Relaxed structures from a DFT study of interstitial H in amorphous In-Ga-Zn oxide (In:Ga:Zn = 1:1:2)

They can include metastable forms and reference structures, such as a clean host or a free molecule. Learned potentials proposed many of the starting structures, and made any amorphous part.

A periodic cell (Ga18HIn18O90Zn36, charge +1), relaxed in HSE06:
163
Lattice="12.8108 0 0 0 12.8108 0 0 0 12.8108" pbc="T T T"
O 10.571 0.136 0.003
Ga 1.47 0.206 0.047
Zn 0.253 4.274 0.309
O 6.807 5.185 0.265
O 11.903 5.849 0.345
Ga 3.241 3.235 0.535
Zn 7.333 7.093 0.523
O 3.854 9.092 0.492
O 2.47 1.608 0.644
O 8.711 10.291 0.629
Zn 1.914 8.557 0.727
In 4.347 11.283 0.74
Ga 9.053 12.093 0.704
O 2.056 4.623 0.784
O 5.073 0.443 0.986
O 12.04 2.643 1.009
Ga 6.792 0.835 1.152
O 4.461 5.986 1.389
Ga 11.452 9.836 1.377
O 7.181 2.615 1.639
Ga 10.475 3.497 1.56
O 0.563 12.604 1.61
In 11.515 0.619 1.911
In 5.92 4.425 1.989
Ga 2.739 5.809 2.039
O 10.781 8.222 1.954
Zn 4.989 8.477 1.995
O 0.459 9.576 2.019
O 4.295 3.162 2.104
Zn 3.607 1.006 2.205
Zn 11.483 6.393 2.164
O 1.849 7.384 2.22
O 6.986 7.942 2.18
Zn 7.601 9.877 2.196
O 10.788 11.385 2.239
O 8.048 12.714 2.173
O 5.727 10.43 2.296
O 9.981 1.995 2.466
O 3.306 11.796 2.493
O 10.3 4.925 2.631
In 1.394 11.217 2.934
In 8.211 1.767 3.454
O 7.033 5.211 3.504
Ga 0.655 8.239 3.5
O 2.492 4.924 3.638
Zn 10.06 8.343 3.716
Zn 4.86 11.29 3.683
O 12.687 6.441 3.835
Zn 3.595 3.397 3.937
O 4.742 7.994 3.85
Zn 9.837 11.46 3.906
O 3.011 1.555 4.027
H 11.47 1.868 4.04
O 8.778 9.802 3.991
O 11.854 0.981 4.11
Zn 9.071 5.003 4.09
In 6.66 7.177 4.192
O 6.282 0.974 4.311
O 1.996 9.329 4.368
Ga 0.951 5.096 4.578
O 11.971 8.761 4.596
O 0.221 3.397 4.691
O 9.578 6.774 4.73
O 9.049 0.286 4.772
In 1.069 1.365 4.774
O 1.152 12.068 4.765
O 8.364 3.325 4.992
Ga 3.424 8.32 5.043
Zn 4.51 0.977 5.239
Zn 6.612 4.115 5.233
O 4.158 11.77 5.343
O 4.749 3.648 5.465
Ga 7.375 0.149 5.562
O 2.877 6.738 5.669
O 10.727 11.206 5.694
In 11.406 6.63 5.788
O 7.033 8.459 5.768
Ga 8.195 9.839 5.777
O 6.991 11.212 5.769
Zn 10.773 0.301 5.852
Zn 4.331 5.556 6.004
O 6.238 5.914 5.986
Ga 11.791 9.8 6.117
In 2.283 10.941 6.094
O 0.487 5.524 6.366
O 3.779 9.401 6.585
Zn 5.299 10.679 6.552
In 12.296 3.421 6.686
O 0.891 1.659 6.77
O 10.652 1.892 6.907
Zn 8.784 2.598 6.859
O 10.745 4.951 6.862
O 7.408 1.183 7.045
O 0.48 10.289 7.042
O 4.188 1.275 7.127
O 11.07 8.305 7.058
Zn 6.847 7.248 7.242
Zn 1.966 6.311 7.349
Zn 4.17 3.2 7.475
O 8.807 9.883 7.566
O 3.544 4.987 7.766
Zn 2.333 1.058 7.887
Zn 9.457 5.373 8.193
O 2.347 11.836 8.194
O 5.665 11.32 8.323
In 5.883 0.777 8.419
O 8.338 3.788 8.409
O 8.511 7.069 8.422
Ga 9.793 8.486 8.379
Zn 3.919 8.68 8.447
Ga 0.557 11.317 8.564
Zn 11.378 1.426 8.673
O 12.49 3.145 8.743
O 2.343 7.6 8.687
O 5.553 7.605 8.665
O 5.45 2.826 8.978
In 7.739 10.927 9.025
O 12.06 12.501 8.981
Zn 4.472 5.96 9.124
Zn 3.988 11.555 9.438
O 2.549 2.126 9.466
Ga 6.865 3.777 9.572
O 7.435 0.019 9.677
In 12.322 4.824 9.861
O 10.543 8.586 10.031
O 10.268 5.115 10.127
O 6.212 5.407 10.136
O 0.172 6.665 10.187
In 7.165 7.34 10.171
O 3.76 9.705 10.21
O 0.367 10.434 10.177
O 4.72 0.363 10.252
Zn 0.925 2.176 10.294
Zn 9.459 3.341 10.265
O 7.672 9.33 10.281
O 10.408 1.695 10.39
Ga 1.937 7.142 10.422
Zn 4.145 2.253 10.505
O 9.607 11.41 10.582
Zn 8.924 0.51 10.82
O 3.425 6.183 10.796
Zn 12.337 8.632 10.789
O 7.691 2.881 10.934
In 11.624 11.796 11.031
Zn 2.037 10.238 11.153
Zn 6.216 12.457 11.278
O 0.018 3.501 11.363
O 0.246 0.599 11.524
In 9.345 9.492 11.579
O 1.419 8.428 11.692
Ga 4.876 9.175 11.653
O 5.845 7.626 11.861
Zn 11.553 1.966 11.999
O 4.386 3.523 11.964
O 8.709 7.298 11.96
O 5.656 10.777 12.017
In 4.931 5.605 12.061
In 10.171 5.872 12.102
O 11.438 9.925 12.334
O 7.717 0.269 12.428
O 2.519 11.581 12.416
Zn 7.774 3.495 12.719
O 9.675 3.922 12.738

A periodic cell (Ga18HIn18O90Zn36, charge +1), relaxed in r2SCAN:
163
Lattice="12.8108 0 0 0 12.8108 0 0 0 12.8108" pbc="T T T"
Ga 1.482 0.178 0.029
Zn 0.279 4.263 0.199
O 6.816 5.178 0.256
O 11.937 5.837 0.318
Ga 3.241 3.224 0.481
Zn 7.353 7.076 0.515
O 3.87 9.065 0.512
O 2.46 1.604 0.601
O 2.078 4.644 0.645
O 8.712 10.298 0.586
Zn 1.921 8.581 0.716
Ga 9.145 12.098 0.722
In 4.37 11.259 0.753
O 5.077 0.451 0.864
O 12.089 2.679 0.959
Ga 6.804 0.821 1.054
O 4.447 5.971 1.339
Ga 11.465 9.859 1.334
Ga 10.508 3.542 1.466
O 7.141 2.607 1.592
O 0.56 12.574 1.572
O 10.831 8.201 1.877
In 11.565 0.697 1.995
In 5.881 4.419 1.976
Ga 2.709 5.805 1.961
Zn 4.988 8.462 2.043
O 0.463 9.603 1.988
O 9.876 1.975 2.147
O 4.262 3.118 2.08
Zn 11.541 6.363 2.142
Zn 7.571 9.91 2.119
O 8.011 12.686 2.127
Zn 3.645 1.04 2.16
O 1.79 7.366 2.166
O 7.005 7.949 2.159
O 10.711 11.408 2.151
O 5.715 10.411 2.327
O 3.372 11.868 2.503
O 10.36 4.896 2.652
In 1.457 11.232 2.907
In 8.251 1.775 3.333
O 2.455 4.89 3.523
O 7.032 5.186 3.482
Ga 0.602 8.248 3.452
Zn 9.961 8.363 3.549
Zn 5.083 11.597 3.659
O 4.723 7.785 3.836
Zn 9.811 11.459 3.85
Zn 3.528 3.378 3.926
O 12.699 6.442 3.867
O 8.728 9.818 3.943
O 2.951 1.537 4.01
O 11.86 0.994 4.055
Zn 9.06 4.976 4.061
O 6.034 0.631 4.174
In 6.765 7.176 4.187
O 1.98 9.248 4.342
O 11.884 8.794 4.518
O 9.377 6.849 4.599
O 8.963 0.308 4.678
In 0.976 1.336 4.664
Ga 1.144 5.28 4.751
O 1.171 12.008 4.76
O 8.306 3.272 4.908
O 0.594 3.461 4.995
Ga 3.382 8.188 4.979
Zn 4.34 0.861 5.247
Zn 6.577 4.113 5.199
O 4.711 3.649 5.443
O 4.154 11.657 5.372
Ga 7.288 0.135 5.464
Zn 10.773 0.427 5.574
O 2.677 6.582 5.576
In 11.306 6.728 5.646
O 10.648 11.257 5.651
O 6.954 8.526 5.775
Ga 8.228 9.838 5.761
O 7.037 11.214 5.868
Zn 4.298 5.553 5.973
O 6.207 5.912 5.98
Ga 11.729 9.851 6.048
In 2.301 10.831 6.05
In 12.052 3.584 6.548
O 10.466 4.987 6.548
O 0.309 5.672 6.472
O 3.776 9.224 6.536
Zn 5.324 10.51 6.49
O 0.908 1.218 6.807
O 10.613 1.909 6.836
Zn 8.724 2.577 6.794
O 7.264 1.262 6.884
O 11.031 8.331 6.997
O 0.442 10.263 6.991
H 0.259 0.552 7.074
O 4.143 1.28 7.107
Zn 6.821 7.266 7.221
Zn 1.874 6.338 7.408
Zn 4.136 3.207 7.457
O 8.833 9.852 7.549
O 3.498 5.009 7.738
Zn 2.455 0.868 8.006
Zn 9.402 5.347 8.111
O 2.39 11.69 8.217
O 5.64 11.251 8.275
In 5.858 0.74 8.352
O 8.329 3.748 8.357
O 8.496 7.054 8.382
Ga 9.799 8.459 8.365
Zn 3.912 8.64 8.445
O 12.476 3.159 8.539
Ga 0.568 11.24 8.54
Zn 11.326 1.463 8.619
O 5.545 7.584 8.659
O 2.275 7.652 8.687
O 5.434 2.805 8.949
O 12.175 12.574 8.886
In 7.725 10.917 8.955
Zn 4.501 5.917 9.09
O 2.554 2.144 9.416
Ga 6.878 3.731 9.543
Zn 4.04 11.451 9.457
O 7.431 0.031 9.603
In 12.381 4.792 9.74
O 10.304 5.117 10.001
O 10.549 8.514 10.027
O 6.219 5.371 10.104
O 4.706 0.325 10.207
O 0.165 6.631 10.239
In 7.179 7.319 10.155
O 7.66 9.328 10.243
O 3.756 9.634 10.223
O 0.343 10.414 10.165
O 10.423 1.685 10.346
Zn 0.947 2.09 10.282
Zn 9.501 3.368 10.327
Ga 1.934 7.136 10.429
Zn 4.16 2.223 10.484
O 9.628 11.407 10.48
O 3.437 6.177 10.745
Zn 8.924 0.507 10.763
Zn 12.331 8.62 10.815
O 7.718 2.858 10.92
In 11.63 11.815 10.994
Zn 2.036 10.232 11.129
Zn 6.226 12.44 11.243
O 12.807 3.447 11.259
O 0.288 0.58 11.475
In 9.333 9.505 11.538
O 1.408 8.431 11.687
Ga 4.89 9.142 11.665
O 4.42 3.49 11.925
O 8.705 7.299 11.922
O 5.865 7.599 11.856
Zn 11.555 1.908 11.998
In 4.939 5.587 12.03
In 10.258 5.951 11.976
O 5.664 10.76 11.994
O 11.438 9.921 12.291
O 7.764 0.237 12.365
O 2.526 11.538 12.419
O 9.7 3.997 12.64
Zn 7.798 3.518 12.704
O 10.644 0.134 12.757

A periodic cell (Ga18HIn18O90Zn36, charge +1), relaxed in HSE06:
163
Lattice="12.8108 0 0 0 12.8108 0 0 0 12.8108" pbc="T T T"
Ga 1.487 0.176 0.035
Zn 0.257 4.26 0.2
O 6.798 5.18 0.26
O 11.9 5.827 0.305
Ga 3.235 3.231 0.488
Zn 7.327 7.085 0.504
O 3.863 9.084 0.51
O 2.474 1.599 0.585
O 8.715 10.303 0.57
O 2.05 4.622 0.675
Zn 1.918 8.575 0.712
In 4.365 11.277 0.739
Ga 9.154 12.095 0.726
O 5.091 0.445 0.885
O 12.075 2.67 0.957
Ga 6.815 0.818 1.061
O 4.425 5.924 1.328
Ga 11.475 9.856 1.335
Ga 10.496 3.523 1.461
O 7.141 2.601 1.607
O 0.564 12.584 1.575
O 10.848 8.21 1.897
In 11.569 0.692 1.994
In 5.871 4.408 1.966
Ga 2.694 5.797 1.967
O 0.473 9.613 1.995
O 4.259 3.117 2.083
Zn 11.524 6.358 2.14
Zn 4.987 8.537 2.055
Zn 7.584 9.91 2.118
O 10.719 11.403 2.149
O 8.024 12.692 2.125
Zn 3.634 1.042 2.157
O 9.884 1.963 2.16
O 1.781 7.36 2.158
O 6.986 7.957 2.156
O 5.725 10.443 2.31
O 3.363 11.864 2.484
O 10.342 4.885 2.624
In 1.456 11.242 2.902
In 8.266 1.768 3.337
O 2.448 4.896 3.54
O 7.012 5.196 3.464
Ga 0.604 8.251 3.452
Zn 9.993 8.364 3.582
Zn 5.082 11.627 3.643
O 4.699 7.826 3.828
Zn 3.513 3.373 3.921
O 12.698 6.449 3.861
O 8.747 9.819 3.943
Zn 9.837 11.451 3.86
O 11.869 0.978 4.043
O 2.93 1.538 4.014
Zn 9.053 4.989 4.036
O 6.034 0.63 4.191
In 6.694 7.166 4.161
O 1.975 9.25 4.345
O 11.905 8.796 4.536
O 9.466 6.82 4.603
O 8.958 0.304 4.679
In 0.964 1.333 4.671
Ga 1.111 5.265 4.733
O 1.174 12.009 4.746
O 8.296 3.272 4.893
O 0.554 3.455 4.994
Ga 3.371 8.203 4.991
Zn 6.569 4.119 5.181
Zn 4.329 0.867 5.251
O 4.119 11.668 5.349
O 4.707 3.636 5.433
Ga 7.289 0.119 5.465
Zn 10.773 0.439 5.57
O 2.699 6.596 5.578
In 11.327 6.729 5.674
O 7.002 8.467 5.738
Ga 8.206 9.823 5.74
O 10.672 11.268 5.654
O 7.009 11.191 5.824
Zn 4.286 5.535 5.972
O 6.19 5.909 5.958
In 2.282 10.836 6.04
Ga 11.736 9.856 6.056
O 0.327 5.677 6.452
O 3.765 9.25 6.536
Zn 5.283 10.569 6.487
In 12.054 3.595 6.569
O 10.509 5.008 6.614
O 0.94 1.222 6.802
O 10.619 1.919 6.836
Zn 8.721 2.576 6.792
O 7.29 1.224 6.899
O 11.03 8.344 7.003
O 0.445 10.281 6.996
H 0.278 0.595 7.114
O 4.176 1.273 7.12
Zn 6.828 7.244 7.207
Zn 1.894 6.331 7.393
Zn 4.165 3.204 7.453
O 8.809 9.851 7.531
O 3.512 5 7.741
Zn 2.482 0.871 8.005
Zn 9.404 5.349 8.144
O 2.397 11.694 8.218
O 8.312 3.759 8.348
O 5.645 11.263 8.27
In 5.886 0.752 8.371
O 8.494 7.061 8.392
Ga 9.789 8.469 8.36
Zn 3.914 8.648 8.441
O 12.475 3.172 8.548
Ga 0.579 11.256 8.542
Zn 11.316 1.467 8.623
O 5.552 7.588 8.645
O 2.303 7.628 8.69
O 5.449 2.808 8.95
In 7.695 10.892 8.931
O 12.208 12.599 8.893
Zn 4.489 5.932 9.098
O 2.557 2.117 9.438
Ga 6.876 3.755 9.54
Zn 4.049 11.468 9.459
O 7.452 12.802 9.6
In 12.36 4.779 9.77
O 10.297 5.103 10.034
O 10.544 8.526 10.016
O 6.218 5.389 10.104
In 7.165 7.336 10.149
O 4.74 0.332 10.205
O 0.179 6.612 10.207
O 7.68 9.332 10.236
O 3.761 9.648 10.22
O 0.345 10.419 10.158
O 10.413 1.684 10.349
Zn 0.942 2.077 10.284
Zn 9.484 3.354 10.357
Ga 1.935 7.124 10.424
Zn 4.168 2.227 10.486
O 9.674 11.397 10.489
Zn 8.949 0.459 10.761
O 3.433 6.171 10.759
Zn 12.331 8.614 10.794
O 7.692 2.881 10.919
In 11.653 11.8 11.005
Zn 2.034 10.222 11.128
Zn 6.249 12.435 11.247
O 12.807 3.434 11.261
O 0.287 0.563 11.485
In 9.347 9.512 11.53
O 1.41 8.42 11.677
Ga 4.876 9.15 11.67
O 5.851 7.608 11.842
O 4.405 3.5 11.933
O 8.699 7.299 11.922
Zn 11.558 1.888 11.998
In 4.934 5.586 12.03
In 10.213 5.929 11.998
O 5.65 10.765 11.989
O 11.448 9.914 12.295
O 7.774 0.244 12.371
O 2.525 11.541 12.409
O 9.677 3.979 12.645
Zn 7.774 3.515 12.708
O 10.651 0.126 12.767

A periodic cell (Ga18HIn18O90Zn36, charge +1), relaxed in r2SCAN:
163
Lattice="12.8108 0 0 0 12.8108 0 0 0 12.8108" pbc="T T T"
Ga 1.466 0.181 0.014
Zn 0.237 4.344 0.15
O 6.715 5.201 0.254
O 11.964 5.961 0.297
Zn 7.276 7.081 0.494
O 3.865 9.119 0.508
Ga 3.232 3.156 0.56
O 8.668 10.322 0.588
O 2.054 4.596 0.716
Zn 1.886 8.546 0.706
In 4.335 11.302 0.689
Ga 9.062 12.118 0.734
O 2.432 1.551 0.76
O 12.041 2.691 0.945
O 5.033 0.482 0.951
Ga 6.756 0.945 1.011
Ga 11.403 9.814 1.382
Ga 10.445 3.494 1.487
O 4.426 6.067 1.453
O 0.531 12.471 1.526
O 7.15 2.691 1.57
In 11.541 0.661 1.936
Zn 4.746 8.024 1.872
In 5.926 4.481 2.045
Ga 2.674 5.738 2.026
O 10.694 8.215 1.977
O 0.405 9.489 2.049
O 4.311 3.208 2.103
Zn 11.466 6.409 2.114
O 6.786 7.952 2.104
Zn 7.727 9.697 2.146
O 7.922 12.769 2.112
O 10.686 11.383 2.17
Zn 3.623 0.888 2.257
O 9.893 1.99 2.347
O 2.049 7.439 2.252
O 6.082 10.835 2.349
H 6.595 11.677 2.427
O 10.233 4.967 2.502
O 3.353 11.604 2.499
In 1.369 11.165 2.935
In 8.14 1.784 3.392
O 7.077 5.373 3.489
Ga 0.693 8.17 3.512
O 2.501 4.819 3.608
O 12.768 6.385 3.627
Zn 4.72 10.73 3.702
Zn 10.113 8.275 3.811
O 4.796 8.59 3.832
O 8.739 9.675 3.846
Zn 9.87 11.384 3.889
O 11.965 0.685 3.977
O 3.049 1.497 4.011
Zn 3.668 3.325 3.963
Zn 9.092 5.021 4.013
In 6.696 7.391 4.193
O 6.319 0.972 4.33
Ga 0.9 5.008 4.434
O 1.953 9.321 4.396
O 0.122 3.358 4.617
O 9.07 0.264 4.672
In 1.023 1.312 4.653
O 12.02 8.568 4.73
O 9.739 6.652 4.846
O 1.308 12.04 4.762
O 8.379 3.363 4.922
Ga 3.422 8.385 5.053
Zn 4.529 0.778 5.172
Zn 10.733 0.996 5.316
Zn 6.697 4.273 5.256
O 4.249 11.621 5.317
O 4.846 3.7 5.437
O 2.931 6.748 5.539
Ga 7.426 0.128 5.561
O 10.294 10.705 5.687
O 7.246 8.542 5.809
Ga 8.512 9.914 5.835
Zn 4.345 5.56 5.948
O 6.199 6.092 5.9
O 7.175 11.197 5.917
In 11.505 6.609 5.963
O 0.563 5.497 6.238
Ga 11.724 9.693 6.198
In 2.323 10.942 6.155
Zn 5.433 10.584 6.529
O 3.802 9.373 6.634
O 0.979 1.679 6.669
In 12.427 3.387 6.675
Zn 8.691 2.642 6.837
O 10.605 2.073 6.855
O 4.195 1.23 7.05
O 7.438 1.176 7.041
O 0.396 10.375 7.001
Zn 2.021 6.306 7.25
Zn 6.878 7.33 7.241
O 11.155 8.238 7.26
Zn 4.226 3.167 7.379
O 11.09 5.108 7.443
O 3.543 4.957 7.687
O 8.831 9.784 7.746
Zn 2.345 1.065 7.852
O 8.027 3.992 8.06
O 2.317 11.83 8.21
Zn 9.361 5.332 8.253
O 5.623 11.283 8.319
In 5.87 0.741 8.377
O 8.467 7.049 8.471
Ga 9.804 8.407 8.502
Zn 3.906 8.657 8.476
Zn 11.307 1.409 8.601
O 2.308 7.568 8.634
O 5.533 7.577 8.646
Ga 0.501 11.342 8.562
O 12.535 3.023 8.711
O 5.417 2.795 8.953
In 7.696 10.884 9.038
O 11.998 12.508 8.986
Zn 4.457 5.919 9.067
Zn 3.956 11.541 9.431
O 2.547 2.08 9.458
Ga 6.86 3.78 9.475
In 12.142 4.877 9.537
O 7.425 0.009 9.649
O 10.135 5.111 10.142
O 6.149 5.37 10.132
O 4.711 0.335 10.244
Zn 0.911 2.321 10.228
O 0.099 6.634 10.179
In 7.12 7.31 10.182
O 10.505 8.408 10.185
O 3.754 9.684 10.211
O 0.332 10.411 10.163
O 10.406 1.669 10.365
Ga 1.869 7.076 10.369
O 7.543 9.326 10.372
Zn 4.143 2.225 10.48
O 9.593 11.372 10.565
Zn 9.58 3.346 10.675
O 3.365 6.111 10.728
Zn 8.934 0.48 10.762
O 7.7 2.924 10.856
Zn 12.323 8.61 10.851
Zn 2.017 10.215 11.113
In 11.609 11.802 11.056
O 12.686 3.601 11.23
Zn 6.227 12.432 11.235
O 0.272 0.617 11.486
Ga 4.895 9.177 11.64
In 9.292 9.488 11.59
O 1.42 8.392 11.673
O 5.763 7.577 11.869
Zn 11.624 1.935 11.96
O 4.364 3.455 11.971
In 4.869 5.542 12.003
In 10.24 6.014 12.041
O 8.644 7.306 11.987
O 5.682 10.773 12.032
O 11.438 9.905 12.344
O 2.539 11.582 12.339
O 7.724 0.303 12.367
Zn 7.7 3.579 12.649
O 9.634 4.006 12.671
O 10.578 0.152 12.799

A periodic cell (Ga18HIn18O90Zn36, charge +1), relaxed in HSE06:
163
Lattice="12.8108 0 0 0 12.8108 0 0 0 12.8108" pbc="T T T"
Ga 1.464 0.18 0.02
O 10.577 0.15 0.007
Zn 0.217 4.338 0.155
O 6.699 5.197 0.25
O 11.922 5.944 0.273
Zn 7.249 7.085 0.483
O 3.871 9.133 0.501
Ga 3.22 3.173 0.561
O 8.681 10.323 0.587
O 2.442 1.555 0.734
O 2.031 4.595 0.74
Zn 1.894 8.556 0.7
In 4.325 11.31 0.677
Ga 9.062 12.119 0.732
O 5.037 0.47 0.961
Ga 6.756 0.933 1.026
O 12.021 2.681 0.951
O 4.419 6.058 1.443
Ga 11.412 9.815 1.388
Ga 10.43 3.475 1.495
O 0.541 12.493 1.541
O 7.134 2.679 1.584
In 11.54 0.658 1.942
Zn 4.716 8.017 1.881
In 5.918 4.483 2.034
Ga 2.667 5.745 2.033
O 10.718 8.222 1.995
O 4.304 3.226 2.096
Zn 11.461 6.403 2.098
O 6.77 7.949 2.103
O 0.418 9.499 2.062
Zn 7.725 9.693 2.145
O 7.924 12.761 2.115
Zn 3.604 0.888 2.244
O 10.713 11.382 2.183
O 2.111 7.469 2.252
O 6.083 10.837 2.344
O 9.887 1.98 2.369
H 6.595 11.671 2.422
O 10.223 4.959 2.486
O 3.341 11.598 2.48
In 1.367 11.178 2.934
In 8.136 1.769 3.4
O 7.064 5.371 3.474
O 0.014 6.391 3.536
Ga 0.712 8.173 3.507
O 2.494 4.836 3.618
Zn 4.709 10.733 3.683
Zn 10.134 8.262 3.829
O 4.799 8.592 3.846
O 8.754 9.666 3.831
Zn 9.861 11.368 3.885
O 11.982 0.725 3.97
O 3.04 1.5 4.005
Zn 3.645 3.33 3.951
Zn 9.101 5.012 4.011
In 6.676 7.383 4.179
O 6.337 0.968 4.35
Ga 0.88 5.026 4.422
O 1.958 9.33 4.401
O 0.127 3.375 4.644
O 9.076 0.252 4.678
In 1.027 1.319 4.665
O 9.798 6.618 4.847
O 12.051 8.522 4.765
O 1.305 12.046 4.755
O 8.365 3.357 4.916
Ga 3.424 8.4 5.062
Zn 4.529 0.788 5.173
Zn 6.682 4.278 5.226
Zn 10.73 1.017 5.298
O 4.227 11.629 5.298
O 4.837 3.694 5.423
O 2.945 6.767 5.545
Ga 7.437 0.108 5.568
O 10.295 10.663 5.678
O 7.331 8.474 5.777
Ga 8.512 9.899 5.824
Zn 4.338 5.552 5.942
O 6.184 6.095 5.877
O 7.164 11.171 5.883
In 11.495 6.613 6.026
In 2.307 10.946 6.144
O 0.544 5.533 6.219
Ga 11.73 9.675 6.202
Zn 5.404 10.64 6.528
O 3.79 9.399 6.635
O 0.999 1.702 6.665
In 12.435 3.394 6.688
O 10.615 2.085 6.847
Zn 8.686 2.64 6.835
O 0.39 10.386 6.996
O 7.459 1.145 7.051
O 4.219 1.227 7.058
Zn 2.027 6.307 7.237
Zn 6.886 7.315 7.228
O 11.141 8.25 7.285
Zn 4.249 3.17 7.368
O 11.106 5.109 7.484
O 3.549 4.957 7.682
O 8.809 9.794 7.746
Zn 2.361 1.069 7.851
O 8.043 3.988 8.076
O 2.311 11.832 8.195
Zn 9.369 5.335 8.288
O 5.632 11.302 8.316
In 5.891 0.755 8.39
O 8.468 7.053 8.487
Ga 9.784 8.428 8.516
Zn 3.908 8.667 8.473
Zn 11.301 1.411 8.6
O 2.332 7.551 8.639
O 5.54 7.587 8.632
Ga 0.499 11.346 8.558
O 12.535 3.031 8.712
O 5.432 2.801 8.945
In 7.675 10.873 9.035
O 12.009 12.515 8.992
Zn 4.442 5.938 9.067
Zn 3.96 11.562 9.422
O 2.544 2.07 9.466
Ga 6.858 3.799 9.474
In 12.136 4.862 9.57
O 7.436 12.796 9.653
O 6.148 5.387 10.125
O 4.73 0.349 10.235
Zn 0.903 2.304 10.223
O 10.138 5.093 10.17
O 0.116 6.62 10.154
In 7.107 7.327 10.173
O 10.5 8.432 10.187
O 3.758 9.702 10.207
O 0.334 10.414 10.155
O 10.398 1.666 10.368
Ga 1.872 7.069 10.366
O 7.566 9.328 10.37
Zn 4.144 2.237 10.47
O 9.622 11.367 10.586
Zn 9.553 3.328 10.681
O 3.366 6.113 10.738
Zn 8.949 0.449 10.768
Zn 12.322 8.602 10.845
O 7.674 2.939 10.858
Zn 2.015 10.21 11.107
In 11.623 11.79 11.057
O 12.689 3.584 11.235
Zn 6.234 12.442 11.241
O 0.264 0.597 11.498
Ga 4.886 9.187 11.643
In 9.304 9.492 11.595
O 1.423 8.386 11.667
O 5.754 7.587 11.85
Zn 11.621 1.919 11.965
O 4.342 3.474 11.969
In 4.87 5.544 11.993
O 8.638 7.302 11.991
O 5.668 10.783 12.026
In 10.185 5.974 12.067
O 2.53 11.58 12.34
O 7.724 0.31 12.378
O 11.452 9.908 12.353
Zn 7.677 3.563 12.659
O 9.608 3.975 12.684
